Relaxed crystal structures

AgPS3 (C2/m), relaxed in r2SCAN:
{"group": "C2/m", "cell": {"a": 11.25, "b": 7.025, "c": 7.059, "beta": 127.03}, "sites": [["Ag", "4h", 0, 0.2299, 0.5], ["P", "4i", 0.1524, 0, 0.2162], ["S", "4g", 0, 0.2214, 0], ["S", "4i", 0.1999, 0, 0.5401], ["S", "4i", 0.3228, 0, 0.1987]]}

In4P2S3 (Imm2), relaxed in r2SCAN:
{"group": "Imm2", "cell": {"a": 20.365, "b": 4.082, "c": 5.822}, "sites": [["In", "4c", 0.5939, 0, 0.004], ["In", "4c", 0.1988, 0, -0.0033], ["P", "4c", 0.6972, 0, 0.7538], ["S", "4c", 0.0953, 0, 0.7649], ["S", "2b", 0, 0.5, 0.2546]]}

In2PS (Amm2), relaxed in r2SCAN:
{"group": "Amm2", "cell": {"a": 4.065, "b": 16.427, "c": 6.671}, "sites": [["In", "4d", 0, 0.0856, 0], ["In", "4e", 0.5, 0.1866, 0.5078], ["P", "4e", 0.5, 0.1676, 0.8851], ["S", "4d", 0, 0.1117, 0.3845]]}

In2PS (P2/m), relaxed in r2SCAN:
{"group": "P2/m", "cell": {"a": 9.029, "b": 4.063, "c": 6.823, "beta": 114.81}, "sites": [["In", "2m", 0.1701, 0, 0.1166], ["In", "2n", 0.3584, 0.5, 0.7279], ["P", "2n", 0.3298, 0.5, 0.0881], ["S", "2m", 0.2175, 0, 0.5184]]}
